Relaxed structures from a DFT study of C on Si's site near the interface of SiO2 on 4H-SiC(1-100)

They can include metastable forms and reference structures, such as a clean host or a free molecule. Learned potentials proposed many of the starting structures, and made any amorphous part.

A periodic cell (C81H4O69Si111, charge +1, net moment 1 μB), relaxed in r2SCAN:
265
Lattice="12.3112 0 0 0 10.0772 0 -0.1149 0.7693 25.09" pbc="T T T"
Si 7.631 5.17 0.186
Si 4.539 5.28 0.169
C 7.768 7.074 0.199
C 1.499 7.183 0.233
C 4.611 7.193 0.152
H 3.043 10.031 0.172
Si 10.759 5.144 0.34
Si 1.489 5.293 0.304
C 10.751 7.036 0.366
C 6.083 4.577 1.049
Si 6.169 7.775 1.046
Si 6.105 2.693 1.131
Si 3.037 2.783 1.116
C 9.162 4.542 1.12
Si 3.063 7.763 1.125
Si 9.193 2.698 1.218
Si 12.305 2.652 1.152
C -0.001 4.537 1.166
C 3.044 4.676 1.177
Si 9.222 7.761 1.189
Si 12.291 7.761 1.176
C 3.051 9.631 1.196
C 12.243 9.639 1.188
C 6.174 9.657 1.154
C 9.201 9.655 1.172
Si 1.507 0.196 2.037
Si 4.601 0.205 2.017
C 1.537 2.088 2.027
C 4.56 2.102 2.001
Si 7.673 0.19 2.08
Si 10.732 0.187 2.087
C 7.642 2.086 2.061
C 10.752 2.081 2.066
C 6.153 7.116 2.845
Si 3.053 5.25 2.939
Si 6.117 5.217 2.866
Si 9.189 5.211 2.904
Si 12.292 5.2 2.938
C 3.061 7.138 2.913
C 9.215 7.107 2.939
C 12.296 7.101 2.935
Si 1.521 2.705 3.81
Si 4.579 2.709 3.793
Si 7.659 2.704 3.819
Si 10.749 2.701 3.825
C 1.519 4.595 3.835
C 4.592 4.599 3.801
C 7.651 4.591 3.791
C 10.736 4.588 3.805
Si 1.523 7.747 3.815
Si 7.669 7.734 3.794
Si 10.757 7.731 3.82
Si 4.609 7.752 3.775
C 1.507 9.635 3.821
C 4.602 9.64 3.803
C 7.675 9.622 3.839
C 10.743 9.619 3.847
Si 3.055 0.184 4.696
Si 6.132 0.185 4.702
Si 9.21 0.179 4.722
Si 12.285 0.183 4.716
C 3.052 2.08 4.7
C 6.121 2.078 4.689
C 9.206 2.075 4.711
C 12.287 2.079 4.708
Si 1.512 5.224 5.606
Si 4.593 5.225 5.574
Si 7.663 5.221 5.568
Si 10.743 5.22 5.579
C 1.521 7.119 5.602
C 4.6 7.122 5.568
C 7.669 7.113 5.57
C 10.755 7.111 5.593
Si 3.047 2.705 6.468
Si 6.131 2.7 6.455
Si 9.213 2.698 6.482
Si 12.279 2.702 6.478
C 3.057 4.596 6.493
C 6.126 4.587 6.456
C 9.208 4.586 6.464
C 12.272 4.59 6.488
Si -0.023 7.738 6.484
Si 3.063 7.742 6.48
Si 6.138 7.741 6.455
Si 9.211 7.737 6.453
C -0.029 9.627 6.499
C 3.052 9.631 6.484
C 6.138 9.628 6.482
C 9.217 9.624 6.497
C 4.595 2.078 7.331
C 1.5 2.079 7.359
C 7.672 2.069 7.359
C 10.749 2.079 7.398
Si 1.507 10.262 7.374
Si 4.596 10.261 7.352
Si 7.681 10.257 7.367
Si 10.748 10.261 7.393
Si 6.126 5.214 8.219
Si 9.213 5.214 8.233
C 6.148 7.109 8.23
C 9.213 7.11 8.22
Si 3.056 5.224 8.276
Si 12.265 5.217 8.265
C -0.029 7.111 8.269
C 3.065 7.121 8.282
Si 1.489 2.7 9.124
Si 4.598 2.707 9.08
Si 7.673 2.688 9.126
C 1.491 4.591 9.148
C 7.663 4.571 9.078
Si 4.636 7.737 9.133
Si 7.69 7.742 9.094
Si 10.729 7.742 9.118
C 4.607 9.621 9.131
Si 10.752 2.695 9.185
C 4.613 4.597 9.166
C 10.725 4.582 9.19
Si 1.506 7.745 9.156
C 1.498 9.632 9.164
C 7.689 9.625 9.158
C 10.751 9.629 9.187
C 3.056 2.052 9.917
C 6.116 2.075 9.978
Si 3.061 10.233 10.005
Si 6.139 10.271 9.997
C -0.013 2.097 10.113
C 9.201 2.063 10.071
Si 9.22 10.239 10.087
Si -0.029 10.272 10.093
Si 7.659 5.201 10.81
Si 1.476 5.251 10.91
C 4.718 7.134 10.934
C 7.817 7.103 10.886
C 10.58 7.133 10.904
Si 4.654 5.237 10.97
Si 10.709 5.241 10.978
C 1.475 7.143 10.95
C 9.189 7.517 11.387
Si 3.035 2.712 11.608
Si 6.061 2.713 11.722
C 3.035 4.608 11.739
Si 9.219 2.723 11.831
C 9.121 4.597 11.787
Si 3.116 7.709 11.776
Si 6.286 7.82 11.775
Si 12.167 7.775 11.81
C 3.077 9.576 11.797
C 6.173 9.688 11.79
Si -0.006 2.777 11.917
C 6.207 4.583 11.853
C -0.051 4.665 11.907
C -0.049 9.639 11.907
C 9.227 9.815 12.004
O 9.139 8.383 12.451
C 1.611 2.057 12.648
C 4.517 2.101 12.6
Si 4.587 10.286 12.646
C 7.597 2.196 12.668
Si 1.562 10.22 12.692
Si 7.617 10.439 12.712
C 10.756 2.157 12.756
Si 10.805 10.382 12.869
O 8.683 5.125 13.12
O 3.315 6.943 13.231
O 12.102 7.099 13.305
Si 2.979 5.355 13.445
Si 7.163 4.548 13.515
O 6.483 7.494 13.467
Si 0.041 5.511 13.6
H 10.714 2.584 13.767
O 7.351 2.946 13.9
O 2.112 2.536 13.951
Si 3.753 2.791 14.13
H 4.642 9.811 14.055
O 1.538 5.307 14.165
O 1.715 9.709 14.224
O 3.984 4.419 14.33
O 7.545 9.845 14.277
O 10.819 9.884 14.428
Si 7.222 8.333 14.585
O 11.366 5.047 14.794
O 6.642 5.197 14.867
O 4.205 2.084 15.485
Si 1.744 9.001 15.674
O 2.763 7.731 15.752
Si 11.173 9.421 15.944
O 7.543 7.878 16.046
O 0.217 8.529 15.981
Si 11.319 4.655 16.366
Si 6.099 5.177 16.391
O 5.062 6.431 16.441
O 11.004 3.067 16.463
O 9.905 8.648 16.57
O 2.275 10.105 16.747
Si 3.955 7.523 16.844
O 11.462 0.582 16.916
Si 4.194 2.844 16.918
O 5.485 3.794 16.948
O 2.947 3.857 17.086
O 0.435 4.912 17.126
O 10.104 5.439 17.077
O 4.614 9.026 17.066
O 7.407 5.313 17.283
Si 8.521 8.38 17.348
Si 11.683 2.034 17.512
O 0.932 2.408 17.707
Si 3.584 10.155 17.718
Si 1.523 3.916 17.835
O 4.182 1.572 17.927
Si 8.798 5.521 18.032
O 7.769 9.665 18.009
O 3.249 7.103 18.236
O 8.695 7.137 18.385
O 11.034 2.203 18.971
O 8.888 4.357 19.164
O 3.191 9.597 19.184
O 1.799 4.325 19.368
Si 3.343 8.023 19.576
O 9.604 9.798 19.617
Si 8.028 10.227 19.557
O 7.897 1.798 19.822
O 4.837 7.796 20.134
O 11.71 8.173 20.337
Si 8.568 3.258 20.354
O 2.1 7.618 20.492
O 7.027 9.328 20.508
Si 11.289 2.184 20.574
Si 10.69 9.385 20.75
Si 1.217 4.348 20.879
O 11.545 0.655 21.052
O 9.91 2.807 21.144
O 0.213 3.094 21.055
O 0.397 5.746 21.05
Si 0.617 7.352 21.075
Si 6.117 8.07 21.082
O 6.943 6.68 21.228
O 7.777 4.189 21.449
O 2.462 4.161 21.929
O 9.682 8.984 21.937
Si 7.803 5.659 22.167
O 9.246 6.433 22.344
O 5.488 8.324 22.538
O 0.61 7.904 22.578
Si 9.381 7.899 23.066
O 2.938 8.963 23.107
Si 2.758 4.511 23.483
Si 1.409 8.795 23.644
Si 4.472 8.928 23.616
O 4.108 5.421 23.748
O 7.31 5.479 23.711
O 0.777 10.31 23.681
O 4.97 10.492 23.731
O 7.651 0.9 23.85
O 10.5 0.873 23.882
O 1.469 5.423 23.893
O 8.002 8.245 23.896
H 10.702 5.496 24.02
O 10.658 8.134 24.041
Si 6.175 1.118 24.547
Si 11.989 1.041 24.559
Si 9.075 1.207 24.592
O 2.868 3.262 24.558
O 5.963 2.728 24.741
O -0.086 2.659 24.761
O 9.085 2.83 24.806

A periodic cell (C81H4O69Si111, charge +2), relaxed in r2SCAN:
265
Lattice="12.3112 0 0 0 10.0772 0 -0.1149 0.7693 25.09" pbc="T T T"
Si 7.632 5.171 0.184
Si 4.54 5.28 0.166
C 7.769 7.074 0.2
C 1.501 7.182 0.233
C 4.612 7.192 0.154
H 3.044 10.029 0.172
Si 10.762 5.143 0.337
Si 1.492 5.292 0.3
C 10.753 7.035 0.367
C 6.085 4.577 1.05
Si 6.17 7.775 1.043
Si -0.004 2.651 1.148
Si 6.106 2.693 1.128
Si 3.038 2.783 1.112
C 9.164 4.541 1.12
Si 3.065 7.762 1.123
Si 9.195 2.698 1.214
C 0.002 4.536 1.165
C 3.046 4.676 1.178
Si 9.224 7.761 1.186
Si 12.294 7.76 1.172
C 3.053 9.63 1.196
C 12.246 9.638 1.187
C 6.176 9.657 1.153
C 9.203 9.654 1.171
Si 1.508 0.195 2.032
Si 4.603 0.204 2.013
C 1.539 2.087 2.027
C 4.562 2.102 2.002
Si 7.674 0.19 2.075
Si 10.734 0.186 2.082
C 7.644 2.085 2.061
C 10.754 2.08 2.065
C 6.154 7.116 2.847
Si 3.055 5.249 2.936
Si 6.117 5.216 2.862
Si 9.191 5.21 2.899
Si 12.295 5.199 2.933
C -0.012 7.1 2.937
C 3.063 7.137 2.918
C 9.217 7.106 2.94
Si 1.524 2.705 3.806
Si 4.58 2.708 3.788
Si 7.66 2.703 3.814
Si 10.752 2.7 3.82
C 1.521 4.594 3.837
C 4.594 4.599 3.802
C 7.653 4.59 3.789
C 10.738 4.587 3.804
Si 1.524 7.746 3.814
Si 7.669 7.734 3.788
Si 10.76 7.73 3.814
Si 4.611 7.752 3.773
C 1.51 9.634 3.822
C 4.604 9.639 3.804
C 7.676 9.621 3.839
C 10.746 9.618 3.847
Si 3.057 0.184 4.692
Si 6.133 0.185 4.696
Si 9.212 0.179 4.714
Si 12.288 0.182 4.71
C -0.022 2.078 4.708
C 3.054 2.08 4.701
C 6.122 2.077 4.69
C 9.209 2.073 4.71
Si 1.515 5.222 5.603
Si 4.593 5.223 5.57
Si 7.663 5.218 5.56
Si 10.747 5.217 5.571
C 1.522 7.118 5.61
C 4.603 7.121 5.577
C 7.669 7.112 5.572
C 10.758 7.109 5.594
Si 6.131 2.698 6.449
Si 9.212 7.737 6.435
Si -0.028 2.701 6.472
Si 3.05 2.705 6.464
Si 9.215 2.693 6.473
C 3.06 4.596 6.497
C 6.128 4.586 6.457
C 9.21 4.582 6.458
C 12.274 4.59 6.489
Si -0.023 7.739 6.481
Si 3.065 7.743 6.481
Si 6.141 7.742 6.452
C -0.026 9.625 6.501
C 3.054 9.63 6.487
C 6.139 9.627 6.484
C 9.219 9.622 6.497
C 4.598 2.078 7.333
Si 4.597 10.262 7.35
C 1.502 2.08 7.361
C 7.674 2.066 7.357
C 10.752 2.076 7.397
Si 1.511 10.263 7.371
Si 7.68 10.255 7.356
Si 10.753 10.26 7.381
Si 6.123 5.209 8.214
Si 9.214 5.203 8.215
C 6.154 7.106 8.248
C 9.214 7.103 8.213
Si 3.058 5.224 8.275
Si 12.272 5.212 8.26
C -0.033 7.109 8.287
C 3.067 7.122 8.291
Si 1.493 2.701 9.121
Si 4.598 2.708 9.078
Si 7.672 2.682 9.116
C 7.667 4.569 9.069
Si 4.634 7.742 9.14
Si 7.703 7.741 9.067
Si 10.719 7.741 9.09
C 4.608 9.623 9.135
Si 10.758 2.69 9.176
C 1.492 4.593 9.152
C 4.617 4.599 9.171
C 10.725 4.583 9.181
Si 1.51 7.751 9.162
C 1.501 9.634 9.167
C 7.69 9.615 9.162
C 10.755 9.62 9.189
C 3.058 2.056 9.919
C 6.12 2.076 9.98
Si 3.063 10.239 10.007
Si 6.137 10.272 9.997
C -0.013 2.098 10.112
C 9.204 2.061 10.064
Si 9.222 10.249 10.066
Si -0.022 10.274 10.091
Si 7.671 5.172 10.793
Si 1.478 5.256 10.91
C 4.723 7.139 10.945
C 7.857 7.105 10.923
C 10.528 7.148 10.936
Si 4.653 5.242 10.971
Si 10.698 5.211 10.959
C 1.471 7.15 10.959
C 9.186 7.504 11.42
Si 3.037 2.721 11.609
Si 6.067 2.717 11.722
C 3.036 4.617 11.742
Si 9.223 2.708 11.826
C 9.124 4.582 11.781
Si 3.115 7.719 11.788
Si 6.269 7.83 11.81
Si 12.181 7.79 11.833
C 3.079 9.585 11.803
C 6.174 9.69 11.792
Si -0.009 2.78 11.914
C 6.224 4.6 11.853
C 12.248 4.682 11.901
C -0.044 9.645 11.907
C 9.233 9.807 11.985
O 9.132 8.355 12.461
C 1.612 2.071 12.649
C 4.522 2.114 12.601
C 7.606 2.188 12.665
Si 1.566 10.23 12.702
Si 4.586 10.299 12.651
Si 7.614 10.429 12.716
C 10.754 2.15 12.753
Si 10.814 10.376 12.873
O 8.704 5.131 13.103
O 3.315 6.951 13.239
O 12.079 7.101 13.311
Si 7.184 4.553 13.524
Si 2.977 5.364 13.451
O 6.467 7.505 13.49
Si 0.028 5.511 13.61
H 10.705 2.574 13.767
O 2.112 2.548 13.949
O 7.381 2.948 13.892
Si 3.754 2.801 14.137
H 4.651 9.822 14.06
O 1.53 5.312 14.155
O 1.707 9.71 14.226
O 3.987 4.43 14.328
O 7.548 9.837 14.277
O 10.801 9.871 14.421
Si 7.157 8.352 14.639
O 11.354 5.04 14.793
O 6.67 5.197 14.876
O 4.208 2.086 15.481
Si 1.73 9.001 15.684
O 2.743 7.727 15.754
Si 11.154 9.418 15.949
O 0.2 8.53 15.974
O 7.499 7.892 16.085
Si 11.304 4.653 16.373
Si 6.095 5.184 16.397
O 5.05 6.433 16.403
O 10.988 3.065 16.462
O 9.876 8.648 16.555
O 2.265 10.106 16.749
Si 3.947 7.521 16.838
O 11.441 0.584 16.909
Si 4.189 2.845 16.921
O 5.479 3.798 16.938
O 4.606 9.027 17.041
O 2.937 3.855 17.073
O 0.424 4.91 17.122
O 10.082 5.441 17.067
O 7.388 5.335 17.305
Si 8.512 8.389 17.375
Si 11.672 2.034 17.513
O 0.923 2.406 17.689
Si 3.582 10.153 17.714
Si 1.515 3.913 17.831
O 4.179 1.571 17.921
Si 8.79 5.525 18.045
O 7.76 9.676 18.023
O 3.263 7.095 18.235
O 8.7 7.142 18.399
O 11.034 2.203 18.973
O 8.887 4.356 19.166
O 3.198 9.589 19.177
O 1.796 4.318 19.361
Si 3.35 8.017 19.578
O 9.604 9.795 19.617
Si 8.028 10.233 19.574
O 7.899 1.802 19.833
O 4.844 7.796 20.136
O 11.711 8.171 20.334
Si 8.57 3.26 20.363
O 2.102 7.615 20.487
O 7.03 9.331 20.521
Si 11.292 2.183 20.578
Si 10.693 9.382 20.749
Si 1.22 4.346 20.876
O 0.4 5.743 21.044
O 11.547 0.654 21.051
O 9.915 2.81 21.148
O 0.219 3.09 21.055
Si 0.619 7.349 21.071
Si 6.122 8.069 21.087
O 6.95 6.681 21.229
O 7.78 4.19 21.455
O 2.467 4.161 21.925
O 9.685 8.984 21.938
Si 7.806 5.66 22.17
O 9.25 6.432 22.352
O 5.49 8.317 22.544
O 0.611 7.9 22.576
Si 9.385 7.9 23.066
O 2.939 8.959 23.106
Si 2.761 4.509 23.478
Si 1.41 8.792 23.639
Si 4.473 8.926 23.615
O 4.11 5.42 23.748
O 7.308 5.48 23.713
O 0.779 10.307 23.68
O 4.969 10.49 23.731
O 7.652 0.9 23.849
O 10.502 0.872 23.881
O 1.472 5.42 23.893
O 8.006 8.249 23.9
H 10.706 5.492 24.018
O 10.662 8.137 24.043
Si 6.175 1.118 24.543
Si 11.992 1.039 24.555
Si 9.076 1.207 24.588
O 2.87 3.261 24.558
O 5.964 2.727 24.741
O -0.083 2.658 24.761
O 9.086 2.829 24.805

A periodic cell (C81H4O69Si111, charge +2), relaxed in r2SCAN:
265
Lattice="12.3112 0 0 0 10.0772 0 -0.1149 0.7693 25.09" pbc="T T T"
C 4.617 7.194 0.142
Si 7.62 5.151 0.166
Si 4.529 5.279 0.164
C 7.778 7.06 0.175
C 1.494 7.189 0.233
H 3.04 10.039 0.173
Si 10.747 5.134 0.335
Si 1.484 5.298 0.307
C 10.74 7.03 0.344
Si 6.096 2.696 1.135
Si 3.029 2.791 1.123
C 9.153 4.545 1.126
C 6.076 4.581 1.052
Si 3.061 7.772 1.127
Si 6.159 7.784 1.06
Si 9.185 2.699 1.223
Si 12.297 2.658 1.155
C 12.302 4.547 1.174
C 3.037 4.685 1.188
Si 9.214 7.78 1.205
Si 12.289 7.777 1.178
C 3.047 9.639 1.198
C 12.237 9.649 1.189
C 6.173 9.661 1.157
C 9.197 9.662 1.174
Si 1.501 0.205 2.04
Si 4.594 0.213 2.022
C 1.529 2.098 2.036
C 4.554 2.11 2.011
Si 7.665 0.2 2.087
Si 10.728 0.198 2.093
C 7.635 2.093 2.07
C 10.745 2.091 2.074
Si 6.109 5.225 2.871
Si 9.179 5.219 2.909
Si 12.281 5.212 2.944
Si 3.045 5.261 2.947
C 3.054 7.15 2.923
C 6.148 7.125 2.855
C 9.206 7.118 2.942
C 12.283 7.113 2.937
Si 1.512 2.719 3.818
Si 4.57 2.721 3.8
Si 7.651 2.716 3.828
Si 10.741 2.715 3.834
C 1.508 4.609 3.846
C 4.585 4.612 3.811
C 7.643 4.605 3.802
C 10.726 4.603 3.817
Si 7.659 7.749 3.81
Si 10.75 7.747 3.833
Si 1.511 7.76 3.827
Si 4.601 7.765 3.79
C 1.5 9.646 3.824
C 7.669 9.635 3.847
C 4.596 9.651 3.809
C 10.736 9.633 3.853
Si 3.046 0.197 4.702
Si 6.123 0.199 4.708
Si 9.203 0.197 4.729
Si 12.28 0.198 4.722
C 3.042 2.093 4.707
C 6.112 2.092 4.698
C 9.199 2.092 4.722
C 12.279 2.095 4.718
Si 1.5 5.239 5.619
Si 4.583 5.239 5.586
Si 7.654 5.238 5.581
Si 10.733 5.237 5.593
C 1.502 7.134 5.622
C 4.595 7.136 5.589
C 7.663 7.13 5.588
C 10.743 7.128 5.607
Si 3.037 2.719 6.475
Si 6.118 2.718 6.462
Si 9.205 2.718 6.492
Si 12.273 2.723 6.489
C 3.046 4.61 6.503
C 6.117 4.606 6.472
C 9.198 4.606 6.484
C 12.26 4.613 6.509
Si 3.051 7.757 6.493
Si 6.135 7.759 6.48
Si 9.204 7.76 6.47
Si 12.268 7.757 6.512
C 3.042 9.644 6.488
C 6.129 9.644 6.487
C 9.21 9.647 6.505
C 12.277 9.643 6.503
C 4.584 2.091 7.337
C 1.49 2.095 7.37
C 7.659 2.094 7.365
C 10.744 2.105 7.41
Si 1.501 10.277 7.381
Si 4.584 10.274 7.357
Si 7.667 10.278 7.366
Si 10.75 10.282 7.39
Si 6.111 5.237 8.237
C 9.205 7.132 8.243
Si 3.043 5.237 8.287
Si 9.201 5.239 8.253
Si 12.255 5.242 8.291
C 3.049 7.133 8.293
C 6.155 7.13 8.273
C 12.246 7.135 8.323
Si 1.482 2.714 9.137
Si 4.581 2.717 9.086
Si 7.646 2.72 9.126
C 7.65 4.612 9.104
Si 7.71 7.765 9.139
C 4.593 9.63 9.131
Si 10.755 2.731 9.194
C 1.478 4.605 9.163
C 4.6 4.607 9.174
C 10.711 4.63 9.229
Si 4.619 7.749 9.15
Si 1.493 7.762 9.176
Si 10.681 7.768 9.184
C 1.492 9.647 9.17
C 7.681 9.647 9.153
C 10.753 9.653 9.18
C 3.045 2.063 9.929
C 6.103 2.082 9.975
C 9.188 2.122 10.041
Si 3.055 10.244 10.016
Si 6.123 10.275 9.998
Si 9.221 10.303 10.014
C -0.024 2.116 10.128
Si -0.029 10.287 10.098
Si 7.651 5.202 10.851
Si 1.466 5.257 10.929
C 4.69 7.128 10.939
Si 4.632 5.233 10.981
Si 10.68 5.249 11.039
C 1.457 7.149 10.963
C 7.835 7.17 10.984
C 10.491 7.211 11.057
Si 3.028 2.719 11.626
Si 6.042 2.69 11.722
C 9.125 7.446 11.732
Si 9.207 2.69 11.833
C 3.022 4.611 11.754
C 9.103 4.567 11.82
Si 3.098 7.716 11.791
Si 6.218 7.808 11.826
C 3.074 9.583 11.797
C 6.144 9.677 11.774
C 9.242 9.982 11.83
Si -0.017 2.777 11.943
C 6.198 4.568 11.86
C 12.242 4.683 11.938
Si 12.188 7.79 11.866
C -0.032 9.645 11.904
C 4.506 2.103 12.611
C 1.606 2.07 12.667
C 7.589 2.151 12.662
Si 1.574 10.233 12.707
Si 4.584 10.285 12.668
Si 7.635 10.354 12.665
C 10.738 2.127 12.762
Si 10.791 10.316 12.843
O 9.095 7.616 13.053
O 8.66 4.987 13.175
O 3.294 6.943 13.235
O 12.165 7.117 13.35
O 6.497 7.43 13.425
Si 7.116 4.47 13.541
Si 2.982 5.355 13.466
Si 0.056 5.522 13.641
H 10.676 2.51 13.792
O 7.29 2.853 13.897
O 2.111 2.535 13.967
O 7.74 9.655 14.136
H 4.645 9.818 14.069
Si 3.754 2.787 14.16
O 1.548 5.285 14.192
Si 7.789 8.039 14.206
O 1.764 9.73 14.228
O 3.986 4.416 14.337
O 10.823 9.786 14.386
O 11.364 5.071 14.811
O 6.565 5.133 14.856
O 4.212 2.088 15.512
O 2.891 7.758 15.723
Si 1.835 8.998 15.673
O 7.935 7.695 15.763
O 0.315 8.488 15.938
Si 11.274 9.385 15.914
Si 11.374 4.66 16.384
Si 6.13 5.15 16.414
O 11.067 3.073 16.45
O 5.155 6.438 16.54
O 10.085 8.633 16.666
O 11.622 0.609 16.771
O 2.331 10.098 16.761
Si 4.033 7.538 16.872
Si 4.219 2.835 16.957
O 5.512 3.777 16.992
O 2.989 3.869 17.116
O 0.499 4.926 17.11
O 10.188 5.434 17.131
O 7.51 5.203 17.186
Si 8.604 8.292 17.199
O 4.668 9.032 17.157
Si 11.749 2.02 17.476
O 0.977 2.428 17.744
Si 3.613 10.148 17.77
Si 1.564 3.936 17.855
O 7.816 9.571 17.87
O 4.198 1.571 17.971
Si 8.836 5.484 18.012
O 3.226 7.111 18.213
O 8.676 7.096 18.315
O 11.044 2.101 18.917
O 8.895 4.323 19.151
O 3.177 9.585 19.226
O 1.81 4.36 19.389
Si 8.019 10.153 19.425
Si 3.306 7.997 19.574
O 9.59 9.742 19.576
O 7.892 1.736 19.727
O 4.786 7.728 20.158
Si 8.553 3.193 20.3
O 11.667 8.112 20.349
O 7.002 9.263 20.385
Si 11.282 2.124 20.522
O 2.058 7.579 20.482
Si 10.66 9.345 20.718
Si 1.194 4.321 20.882
O 0.197 3.053 21.003
Si 6.102 8.039 21.035
O 11.533 10.679 21.03
O 9.894 2.733 21.088
O 0.367 5.708 21.1
Si 0.586 7.315 21.083
O 6.926 6.645 21.224
O 7.778 4.136 21.422
O 2.428 4.12 21.949
O 9.649 8.969 21.923
Si 7.788 5.606 22.138
O 9.225 6.402 22.342
O 5.519 8.357 22.51
O 0.59 7.899 22.585
Si 9.354 7.874 23.031
O 2.941 8.946 23.098
Si 2.741 4.499 23.485
Si 1.41 8.794 23.629
Si 4.484 8.929 23.587
O 7.304 5.448 23.698
O 0.779 10.311 23.685
O 4.959 10.497 23.737
O 4.092 5.414 23.752
O 7.645 0.899 23.855
O 10.498 0.873 23.884
O 1.46 5.42 23.905
O 7.996 8.245 23.907
H 10.694 5.485 24.016
O 10.608 8.139 24.048
Si 6.168 1.123 24.544
Si 11.989 1.048 24.552
Si 9.072 1.213 24.585
O 2.858 3.26 24.574
O 5.958 2.731 24.748
O -0.092 2.666 24.766
O 9.08 2.833 24.812
